Relaxed structures: Fm-3m HfN(100) on Pnnm RuAs2(101)

4 cells of HfN(100) on 1 of RuAs2(101), with [01-1] along [010]; the film is strained by −2.9% and −3.0% in the plane and +1.1% along its normal. The learned potential PET-MAD placed the film on the substrate, for up to three pairs of terminations. DFT then relaxed up to 6 Å on each side of the interface, with the rest of the substrate held and the rest of the film rigid, and the same atoms of each slab alone.

The interface (36 As, 24 Hf, 24 N and 18 Ru atoms), relaxed in r2SCAN+rVV10:
102
Lattice="6.1928 0 0 0 6.1973 0 0 0 50.4" pbc="T T F"
As 0.852 1.484 7.236
As 2.245 4.581 7.228
Ru 3.028 2.346 7.706
Ru 0.07 5.446 7.703
As 3.943 0.094 7.815
As 5.352 3.191 7.816
As 0.831 0.02 9.796
As 2.267 3.124 9.798
Ru 3.109 0.825 10.222
Ru 6.182 3.924 10.225
As 5.352 1.666 10.627
As 3.94 4.767 10.628
As 2.269 1.658 12.374
As 0.827 4.756 12.374
Ru 0 2.468 12.82
Ru 3.096 5.566 12.82
As 5.366 0.179 13.267
As 3.923 3.278 13.267
As 2.269 0.213 14.994
As 0.827 3.312 14.994
Ru 0 1.024 15.441
Ru 3.096 4.122 15.441
As 3.923 1.834 15.887
As 5.366 4.932 15.887
As 0.827 1.868 17.614
As 2.269 4.966 17.614
Ru 3.096 2.678 18.06
Ru 0 5.777 18.06
As 3.923 0.39 18.507
As 5.366 3.488 18.507
As 0.827 0.424 20.234
As 2.269 3.522 20.234
Ru 3.096 1.234 20.68
Ru 0 4.333 20.68
As 5.366 2.044 21.127
As 3.923 5.143 21.127
As 2.269 2.078 22.854
As 0.827 5.177 22.854
Ru 0 2.888 23.3
Ru 3.096 5.987 23.3
As 5.366 0.6 23.747
As 3.923 3.699 23.747
As 2.267 0.616 25.483
As 0.83 3.715 25.483
Ru 0.004 1.451 25.904
Ru 3.094 4.55 25.904
As 3.94 2.258 26.314
As 5.35 5.357 26.315
As 0.875 2.182 28.232
As 2.222 5.28 28.231
Ru 3.119 3.062 28.484
Ru 6.172 6.162 28.484
As 3.881 0.763 28.966
As 5.408 3.863 28.966
Hf 6.162 0.105 31.061
Hf 3.136 3.204 31.061
Hf 3.084 0.128 31.562
N 1.547 1.676 31.638
Hf 0.022 3.227 31.56
N 1.559 4.775 31.638
N 4.678 1.698 31.707
N 4.621 4.797 31.707
N 3.102 0.145 33.797
N 0.004 3.243 33.796
N 0.007 0.139 33.857
Hf 1.551 1.689 33.905
Hf 4.651 1.69 33.892
N 3.1 3.237 33.857
Hf 1.555 4.787 33.906
Hf 4.648 4.788 33.892
Hf 3.1 0.145 36.119
Hf 0.007 3.244 36.12
Hf 0.006 0.144 36.164
N 1.555 1.693 36.238
N 4.648 1.694 36.236
Hf 3.1 3.242 36.164
N 1.551 4.792 36.238
N 4.651 4.793 36.236
N 0.005 0.145 38.48
N 3.101 0.145 38.48
Hf 1.553 1.694 38.48
Hf 4.65 1.694 38.48
N 0.005 3.243 38.48
N 3.101 3.243 38.48
Hf 1.553 4.793 38.48
Hf 4.65 4.793 38.48
Hf 0.006 0.143 40.755
Hf 3.103 0.143 40.755
N 1.556 1.693 40.762
N 4.653 1.693 40.762
Hf 0.006 3.242 40.755
Hf 3.103 3.242 40.755
N 1.556 4.792 40.762
N 4.653 4.792 40.762
Hf 1.558 1.694 42.933
Hf 4.654 1.694 42.933
Hf 1.558 4.793 42.933
Hf 4.654 4.793 42.933
N 0.011 0.145 43.169
N 3.107 0.145 43.169
N 0.011 3.243 43.169
N 3.107 3.243 43.169

The strained slab of Fm-3m HfN(100) alone (24 Hf and 24 N atoms), relaxed in r2SCAN+rVV10:
48
Lattice="6.1928 0 0 0 6.1973 0 0 0 25.6" pbc="T T F"
N 1.553 1.705 7.019
N 4.649 1.705 7.019
N 1.553 4.804 7.019
N 4.649 4.804 7.019
Hf 0.005 0.156 7.209
Hf 3.101 0.156 7.209
Hf 0.005 3.254 7.209
Hf 3.101 3.255 7.209
N 0.005 0.156 9.319
N 3.101 0.156 9.319
N 0.005 3.255 9.319
N 3.101 3.255 9.319
Hf 1.553 1.705 9.445
Hf 4.649 1.705 9.445
Hf 1.553 4.804 9.445
Hf 4.649 4.804 9.445
Hf 0.005 0.156 11.595
Hf 3.101 0.156 11.595
Hf 0.005 3.255 11.595
Hf 3.101 3.255 11.595
N 1.553 1.705 11.734
N 4.649 1.705 11.734
N 1.553 4.804 11.734
N 4.649 4.804 11.734
N 0.005 0.156 13.935
N 3.101 0.156 13.935
Hf 1.553 1.705 13.935
Hf 4.649 1.705 13.935
N 0.005 3.255 13.935
N 3.101 3.255 13.935
Hf 1.553 4.804 13.935
Hf 4.649 4.804 13.935
Hf 0.006 0.155 16.211
Hf 3.102 0.155 16.211
N 1.556 1.704 16.217
N 4.652 1.704 16.217
Hf 0.006 3.253 16.211
Hf 3.102 3.253 16.211
N 1.556 4.803 16.217
N 4.652 4.803 16.217
Hf 1.558 1.705 18.389
Hf 4.654 1.705 18.389
Hf 1.558 4.804 18.389
Hf 4.654 4.804 18.389
N 0.011 0.156 18.625
N 3.107 0.156 18.625
N 0.011 3.255 18.625
N 3.107 3.255 18.625
